Relaxed structures from a DFT study of tricarbonyl(1,3-cyclohexadiene)ruthenium adsorbed on hydroxylated anatase TiO2(001), with 4.7 terminal OH per nm²

They can include metastable forms and reference structures, such as a clean host or a free molecule. Learned potentials proposed many of the starting structures, and made any amorphous part.

A slab (C9H20O81RuTi36), relaxed in r2SCAN+rVV10 with the first 63 atoms held:
147
Lattice="11.3252 0 0 0 11.3252 0 0 0 33" pbc="T T F"
H 8.209 0.358 5
H 1.219 0.565 5.51
H 5.074 3.08 5.616
O 7.602 0.597 5.709
H 11.316 2.146 5.725
O 0.296 0.587 5.818
O 3.492 0.589 5.821
H 3.692 1.567 5.768
H 7.426 2.144 5.76
O 11.254 3.138 5.788
O 4.137 3.077 5.883
O 7.269 3.125 5.881
O 0.017 5.879 6.621
O 3.733 5.895 6.627
O 7.56 5.909 6.598
O 11.28 9.149 6.622
O 3.805 9.166 6.598
O 7.571 9.197 6.658
Ti 11.31 4.165 7.205
Ti 3.755 10.856 7.22
Ti 7.536 10.867 7.233
Ti 3.772 4.221 7.28
Ti 7.527 4.213 7.252
Ti 11.322 10.812 7.269
Ti -0.001 7.499 7.414
Ti 3.772 7.538 7.405
Ti 7.549 7.511 7.417
O 9.453 11.131 7.65
O 5.666 11.151 7.643
O 1.909 3.917 7.657
O 9.411 4.004 7.693
O 5.644 4.198 7.778
O 5.663 7.532 7.775
O 9.434 7.519 7.785
O 1.884 7.566 7.78
O 1.871 10.9 7.752
O 3.765 3.738 9.233
O 7.541 3.722 9.218
O 11.323 3.737 9.187
O 7.551 11.246 9.197
O 11.315 11.25 9.237
O 3.781 11.277 9.204
O 3.774 7.502 9.328
O 7.546 7.479 9.333
O 11.324 7.494 9.337
Ti 1.874 3.714 9.639
Ti 9.431 3.734 9.633
Ti 5.655 11.305 9.639
Ti 9.438 11.298 9.65
Ti 5.659 3.75 9.663
Ti 1.887 7.501 9.727
Ti 5.658 7.518 9.728
Ti 9.437 7.51 9.728
Ti 1.89 11.271 9.658
O 1.877 1.839 10.058
O 5.665 1.846 10.059
O 9.434 1.844 10.06
O 1.883 5.615 10.093
O 5.657 5.631 10.125
O 9.435 5.617 10.103
O 1.894 9.389 10.119
O 5.66 9.404 10.093
O 9.427 9.398 10.096
O 5.644 11.287 11.604
O 9.437 11.295 11.637
O 1.87 3.722 11.67
O 5.664 3.722 11.693
O 9.432 3.724 11.678
O 1.886 7.511 11.675
O 5.663 7.517 11.7
O 9.426 7.509 11.688
O 1.89 11.295 11.657
Ti 1.892 9.413 12.041
Ti 5.655 9.409 12.029
Ti 9.429 9.414 12.029
Ti 5.652 1.827 12.081
Ti 1.885 1.861 12.106
Ti 9.433 1.864 12.097
Ti 1.88 5.609 12.097
Ti 5.667 5.587 12.124
Ti 9.431 5.599 12.126
O 3.772 9.413 12.442
O 7.544 9.42 12.424
O 11.323 9.394 12.422
O 3.761 1.848 12.533
O 7.552 1.819 12.506
O 11.317 1.807 12.546
O 3.778 5.621 12.527
O 11.319 5.6 12.537
O 7.54 5.617 12.575
O 5.667 1.425 13.971
O 1.893 5.986 13.998
O 1.883 9.424 13.994
O 9.434 9.414 13.977
O 5.66 9.474 13.977
O 1.88 1.725 14.095
O 9.415 1.708 14.088
O 5.633 5.768 14.12
O 9.448 5.847 14.073
Ti 7.542 9.411 14.343
Ti 11.323 9.404 14.331
Ti 3.781 9.433 14.367
Ti 0.005 1.436 14.518
Ti 3.788 1.425 14.513
Ti 7.543 1.399 14.472
Ti 0.008 6.073 14.509
Ti 3.771 6.086 14.483
Ti 7.553 6.047 14.561
O 3.792 7.765 15.102
O 7.529 7.766 15.109
O 11.313 7.779 15.117
O 7.602 11.061 15.128
O 11.298 11.09 15.095
O 3.716 11.07 15.153
O 4.098 2.502 15.894
O 7.17 2.53 15.875
O 0.218 5.033 15.929
O 3.432 4.975 15.923
O 11.271 2.482 16.037
H 3.871 3.476 15.973
H 0.08 4.049 16.04
O 7.615 5.082 16.034
H 6.222 2.536 16.113
H 7.542 4.091 16.078
H 2.498 4.974 16.196
H 10.704 2.153 16.749
H 9.33 8.124 16.744
O 5.651 9.423 17.05
H 11.257 9.558 17.442
O 9.429 0.862 17.703
C 6.578 9.521 17.72
C 9.525 8.349 17.786
H 0.282 7.904 17.893
C 10.947 8.751 18.112
C 8.885 11.271 18.139
H 8.056 6.835 18.435
C 8.76 7.604 18.734
Ru 8.101 9.704 18.867
C 11.08 9.195 19.574
H 0.175 10.201 19.637
C 8.869 8.042 20.076
H 0.449 8.539 20.113
C 7.037 10.497 20.242
C 9.737 9.169 20.272
H 8.259 7.614 20.862
O 6.441 10.979 21.093
H 9.718 9.621 21.259

A slab (C9H20O81RuTi36), relaxed in r2SCAN+rVV10 with the first 63 atoms held:
147
Lattice="11.3252 0 0 0 11.3252 0 0 0 33" pbc="T T F"
H 8.209 0.358 5
H 1.219 0.565 5.51
H 5.074 3.08 5.616
O 7.602 0.597 5.709
H 11.316 2.146 5.725
O 0.296 0.587 5.818
O 3.492 0.589 5.821
H 3.692 1.567 5.768
H 7.426 2.144 5.76
O 11.254 3.138 5.788
O 4.137 3.077 5.883
O 7.269 3.125 5.881
O 0.017 5.879 6.621
O 3.733 5.895 6.627
O 7.56 5.909 6.598
O 11.28 9.149 6.622
O 3.805 9.166 6.598
O 7.571 9.197 6.658
Ti 11.31 4.165 7.205
Ti 3.755 10.856 7.22
Ti 7.536 10.867 7.233
Ti 3.772 4.221 7.28
Ti 7.527 4.213 7.252
Ti 11.322 10.812 7.269
Ti -0.001 7.499 7.414
Ti 3.772 7.538 7.405
Ti 7.549 7.511 7.417
O 9.453 11.131 7.65
O 5.666 11.151 7.643
O 1.909 3.917 7.657
O 9.411 4.004 7.693
O 5.644 4.198 7.778
O 5.663 7.532 7.775
O 9.434 7.519 7.785
O 1.884 7.566 7.78
O 1.871 10.9 7.752
O 3.765 3.738 9.233
O 7.541 3.722 9.218
O 11.323 3.737 9.187
O 7.551 11.246 9.197
O 11.315 11.25 9.237
O 3.781 11.277 9.204
O 3.774 7.502 9.328
O 7.546 7.479 9.333
O 11.324 7.494 9.337
Ti 1.874 3.714 9.639
Ti 9.431 3.734 9.633
Ti 5.655 11.305 9.639
Ti 9.438 11.298 9.65
Ti 5.659 3.75 9.663
Ti 1.887 7.501 9.727
Ti 5.658 7.518 9.728
Ti 9.437 7.51 9.728
Ti 1.89 11.271 9.658
O 1.877 1.839 10.058
O 5.665 1.846 10.059
O 9.434 1.844 10.06
O 1.883 5.615 10.093
O 5.657 5.631 10.125
O 9.435 5.617 10.103
O 1.894 9.389 10.119
O 5.66 9.404 10.093
O 9.427 9.398 10.096
O 1.877 11.29 11.649
O 5.654 11.29 11.61
O 9.439 11.296 11.64
O 1.877 3.717 11.671
O 5.665 3.721 11.694
O 9.426 3.726 11.676
O 1.892 7.505 11.687
O 5.655 7.522 11.696
O 9.431 7.513 11.682
Ti 1.886 9.406 12.036
Ti 5.657 9.411 12.027
Ti 9.431 9.417 12.028
Ti 1.88 1.849 12.105
Ti 5.652 1.833 12.087
Ti 9.431 1.873 12.091
Ti 1.886 5.595 12.111
Ti 5.665 5.591 12.123
Ti 9.43 5.608 12.122
O 3.771 9.429 12.432
O 7.545 9.408 12.421
O 11.322 9.382 12.423
O 3.764 1.836 12.531
O 7.554 1.807 12.517
O 11.306 1.818 12.54
O 0.001 5.592 12.541
O 3.779 5.616 12.537
O 7.54 5.615 12.56
O 5.666 1.485 13.997
O 1.901 5.894 14.044
O 9.439 5.915 14.042
O 1.882 9.445 13.991
O 9.435 9.42 13.979
O 5.659 9.472 13.981
O 1.875 1.652 14.066
O 9.417 1.76 14.106
O 5.644 5.823 14.094
Ti -0.001 9.398 14.333
Ti 3.772 9.449 14.348
Ti 7.543 9.415 14.34
Ti 3.774 1.426 14.512
Ti 7.544 1.413 14.486
Ti 11.307 1.438 14.514
Ti 0.004 6.058 14.512
Ti 3.782 6.101 14.503
Ti 7.555 6.076 14.546
O 0.007 7.773 15.109
O 3.776 7.78 15.098
O 7.529 7.794 15.134
O 7.599 11.071 15.129
O 11.289 11.093 15.081
O 3.747 11.064 15.168
O 3.963 2.517 15.892
O 7.214 2.526 15.917
O 0.011 5.037 15.943
H 3.834 3.505 15.999
O 3.678 5.056 16.02
O 7.631 5.079 15.986
O 0.05 2.453 16.054
H 11.322 4.049 16.07
H 7.577 4.088 16.053
H 6.283 2.529 16.2
H 3.057 5.375 16.691
H 0.592 2.083 16.766
H 9.376 10.123 16.803
H 9.661 7.581 16.926
O 2.014 7.029 17.629
O 1.47 0.351 17.703
C 9.431 9.594 17.747
C 9.578 8.188 17.818
C 1.294 7.85 17.985
C 0.975 10.685 18.015
Ru 0.055 9.145 18.659
H 9.541 0.03 18.969
C 9.497 10.271 19.011
C 9.772 7.663 19.133
H 10.054 6.616 19.189
H 7.687 9.96 20.103
H 7.95 7.672 20.24
C 8.748 9.699 20.196
C 8.923 8.175 20.276
C 0.658 9.214 20.467
H 9.102 10.177 21.111
H 9.381 7.888 21.224
O 0.943 9.247 21.576

A slab (C9H20O81RuTi36), relaxed in r2SCAN+rVV10 with the first 63 atoms held:
147
Lattice="11.3252 0 0 0 11.3252 0 0 0 33" pbc="T T F"
H 8.209 0.358 5
H 1.219 0.565 5.51
H 5.074 3.08 5.616
O 7.602 0.597 5.709
H 11.316 2.146 5.725
O 0.296 0.587 5.818
O 3.492 0.589 5.821
H 3.692 1.567 5.768
H 7.426 2.144 5.76
O 11.254 3.138 5.788
O 4.137 3.077 5.883
O 7.269 3.125 5.881
O 0.017 5.879 6.621
O 3.733 5.895 6.627
O 7.56 5.909 6.598
O 11.28 9.149 6.622
O 3.805 9.166 6.598
O 7.571 9.197 6.658
Ti 11.31 4.165 7.205
Ti 3.755 10.856 7.22
Ti 7.536 10.867 7.233
Ti 3.772 4.221 7.28
Ti 7.527 4.213 7.252
Ti 11.322 10.812 7.269
Ti -0.001 7.499 7.414
Ti 3.772 7.538 7.405
Ti 7.549 7.511 7.417
O 9.453 11.131 7.65
O 5.666 11.151 7.643
O 1.909 3.917 7.657
O 9.411 4.004 7.693
O 5.644 4.198 7.778
O 5.663 7.532 7.775
O 9.434 7.519 7.785
O 1.884 7.566 7.78
O 1.871 10.9 7.752
O 3.765 3.738 9.233
O 7.541 3.722 9.218
O 11.323 3.737 9.187
O 7.551 11.246 9.197
O 11.315 11.25 9.237
O 3.781 11.277 9.204
O 3.774 7.502 9.328
O 7.546 7.479 9.333
O 11.324 7.494 9.337
Ti 1.874 3.714 9.639
Ti 9.431 3.734 9.633
Ti 5.655 11.305 9.639
Ti 9.438 11.298 9.65
Ti 5.659 3.75 9.663
Ti 1.887 7.501 9.727
Ti 5.658 7.518 9.728
Ti 9.437 7.51 9.728
Ti 1.89 11.271 9.658
O 1.877 1.839 10.058
O 5.665 1.846 10.059
O 9.434 1.844 10.06
O 1.883 5.615 10.093
O 5.657 5.631 10.125
O 9.435 5.617 10.103
O 1.894 9.389 10.119
O 5.66 9.404 10.093
O 9.427 9.398 10.096
O 5.647 11.287 11.605
O 9.437 11.296 11.636
O 1.87 3.722 11.671
O 5.661 3.722 11.692
O 9.439 3.724 11.678
O 1.888 7.512 11.673
O 5.661 7.517 11.7
O 9.426 7.509 11.688
O 1.889 11.294 11.657
Ti 1.891 9.413 12.041
Ti 5.656 9.409 12.031
Ti 9.428 9.414 12.029
Ti 5.653 1.828 12.082
Ti 1.887 1.861 12.105
Ti 9.434 1.864 12.096
Ti 1.88 5.611 12.097
Ti 5.665 5.586 12.123
Ti 9.433 5.599 12.125
O 3.772 9.414 12.442
O 7.543 9.418 12.428
O 11.322 9.39 12.422
O 3.762 1.845 12.533
O 7.553 1.823 12.505
O 11.319 1.805 12.546
O 3.775 5.62 12.53
O 11.322 5.605 12.539
O 7.54 5.61 12.569
O 5.668 1.431 13.972
O 1.891 6.011 13.999
O 1.881 9.416 13.995
O 9.433 9.425 13.973
O 5.661 9.469 13.981
O 1.882 1.718 14.094
O 9.418 1.706 14.088
O 5.631 5.77 14.117
O 9.451 5.85 14.069
Ti 7.543 9.409 14.349
Ti 11.318 9.407 14.333
Ti 3.779 9.431 14.365
Ti 0.009 1.434 14.516
Ti 3.791 1.421 14.515
Ti 7.546 1.401 14.472
Ti 0.008 6.086 14.511
Ti 3.77 6.092 14.485
Ti 7.552 6.041 14.55
O 3.801 7.769 15.113
O 7.544 7.756 15.097
O 11.297 7.791 15.143
O 7.601 11.066 15.123
O 11.303 11.088 15.101
O 3.723 11.064 15.158
O 4.089 2.499 15.895
O 7.178 2.53 15.878
O 0.216 5.035 15.92
O 3.427 4.973 15.917
O 11.279 2.49 16.027
H 3.864 3.473 15.971
H 0.081 4.049 16.027
O 7.622 5.079 16.026
H 6.234 2.531 16.128
H 7.55 4.089 16.076
H 2.495 4.977 16.194
H 10.709 2.162 16.738
H 9.131 7.095 17.068
O 5.926 9.397 17.158
H 11.1 8.644 17.494
O 9.478 0.824 17.636
C 6.936 9.421 17.705
C 9.126 11.116 18.008
C 9.351 7.472 18.058
C 10.442 8.34 18.297
Ru 8.568 9.432 18.698
H 7.569 6.725 18.979
C 8.493 7.255 19.184
C 10.52 8.871 19.623
H 11.247 9.661 19.783
C 7.842 10.004 20.366
C 9.104 7.007 20.546
H 9.429 5.962 20.601
C 10.286 7.954 20.805
H 11.202 7.382 20.992
H 8.337 7.129 21.313
O 7.453 10.299 21.401
H 10.112 8.554 21.699

A slab (C9H20O81RuTi36), relaxed in r2SCAN+rVV10 with the first 63 atoms held:
147
Lattice="11.3252 0 0 0 11.3252 0 0 0 33" pbc="T T F"
H 8.209 0.358 5
H 1.219 0.565 5.51
H 5.074 3.08 5.616
O 7.602 0.597 5.709
H 11.316 2.146 5.725
O 0.296 0.587 5.818
O 3.492 0.589 5.821
H 3.692 1.567 5.768
H 7.426 2.144 5.76
O 11.254 3.138 5.788
O 4.137 3.077 5.883
O 7.269 3.125 5.881
O 0.017 5.879 6.621
O 3.733 5.895 6.627
O 7.56 5.909 6.598
O 11.28 9.149 6.622
O 3.805 9.166 6.598
O 7.571 9.197 6.658
Ti 11.31 4.165 7.205
Ti 3.755 10.856 7.22
Ti 7.536 10.867 7.233
Ti 3.772 4.221 7.28
Ti 7.527 4.213 7.252
Ti 11.322 10.812 7.269
Ti -0.001 7.499 7.414
Ti 3.772 7.538 7.405
Ti 7.549 7.511 7.417
O 9.453 11.131 7.65
O 5.666 11.151 7.643
O 1.909 3.917 7.657
O 9.411 4.004 7.693
O 5.644 4.198 7.778
O 5.663 7.532 7.775
O 9.434 7.519 7.785
O 1.884 7.566 7.78
O 1.871 10.9 7.752
O 3.765 3.738 9.233
O 7.541 3.722 9.218
O 11.323 3.737 9.187
O 7.551 11.246 9.197
O 11.315 11.25 9.237
O 3.781 11.277 9.204
O 3.774 7.502 9.328
O 7.546 7.479 9.333
O 11.324 7.494 9.337
Ti 1.874 3.714 9.639
Ti 9.431 3.734 9.633
Ti 5.655 11.305 9.639
Ti 9.438 11.298 9.65
Ti 5.659 3.75 9.663
Ti 1.887 7.501 9.727
Ti 5.658 7.518 9.728
Ti 9.437 7.51 9.728
Ti 1.89 11.271 9.658
O 1.877 1.839 10.058
O 5.665 1.846 10.059
O 9.434 1.844 10.06
O 1.883 5.615 10.093
O 5.657 5.631 10.125
O 9.435 5.617 10.103
O 1.894 9.389 10.119
O 5.66 9.404 10.093
O 9.427 9.398 10.096
O 5.652 11.288 11.611
O 9.442 11.293 11.636
O 1.879 3.723 11.671
O 5.667 3.724 11.693
O 9.425 3.725 11.678
O 1.886 7.51 11.67
O 5.661 7.517 11.699
O 9.428 7.507 11.688
O 1.879 11.291 11.656
Ti 1.884 9.412 12.04
Ti 5.66 9.411 12.031
Ti 9.429 9.414 12.028
Ti 5.655 1.834 12.085
Ti 1.887 1.86 12.104
Ti 9.43 1.865 12.093
Ti 1.881 5.612 12.096
Ti 5.669 5.591 12.126
Ti 9.431 5.601 12.126
O 3.771 9.409 12.432
O 7.546 9.405 12.428
O 11.32 9.373 12.429
O 3.767 1.834 12.528
O 7.551 1.811 12.508
O 11.315 1.824 12.536
O 3.777 5.619 12.532
O 11.322 5.593 12.542
O 7.541 5.619 12.579
O 5.668 1.49 13.996
O 1.893 6.031 13.992
O 1.88 9.409 13.994
O 9.434 9.436 13.977
O 5.66 9.466 13.98
O 1.885 1.702 14.076
O 9.415 1.694 14.081
O 5.631 5.784 14.118
O 9.454 5.86 14.071
Ti 3.774 9.423 14.349
Ti 11.313 9.39 14.341
Ti 7.548 9.402 14.352
Ti 0 1.434 14.504
Ti 3.786 1.417 14.514
Ti 7.547 1.393 14.483
Ti 0.009 6.075 14.512
Ti 3.771 6.095 14.482
Ti 7.556 6.052 14.564
O 3.807 7.774 15.122
O 7.526 7.771 15.126
O 11.309 7.779 15.146
O 0.015 11.093 15.08
O 7.568 11.06 15.13
O 3.728 11.056 15.155
O 3.992 2.464 15.935
O 7.257 2.494 15.931
O 0.249 4.994 15.898
O 3.401 4.963 15.897
O 11.291 2.443 16.039
H 3.819 3.449 15.983
H 0.07 4.024 16.04
O 7.617 5.053 16.002
H 7.585 4.061 16.072
H 2.453 4.959 16.123
H 6.343 2.471 16.261
H 1.869 0.139 16.932
H 11.136 1.976 16.884
O 9.582 9.918 17.219
C 10.173 10.656 17.868
C 1.826 0.239 18.009
H 1.777 2.421 18.046
H 1.572 9.475 18.431
C 1.769 1.51 18.632
C 1.695 10.449 18.896
Ru 11.215 0.426 19.043
C 9.997 1.909 19.004
O 9.267 2.792 19.023
C 1.582 1.485 20.049
H 3.487 10.169 20.02
C 2.446 10.452 20.211
H 1.368 2.438 20.523
C 10.611 10.969 20.677
C 2.375 0.504 20.886
H 2.034 9.679 20.863
H 3.381 0.909 21.04
O 10.323 10.5 21.68
H 1.922 0.426 21.876
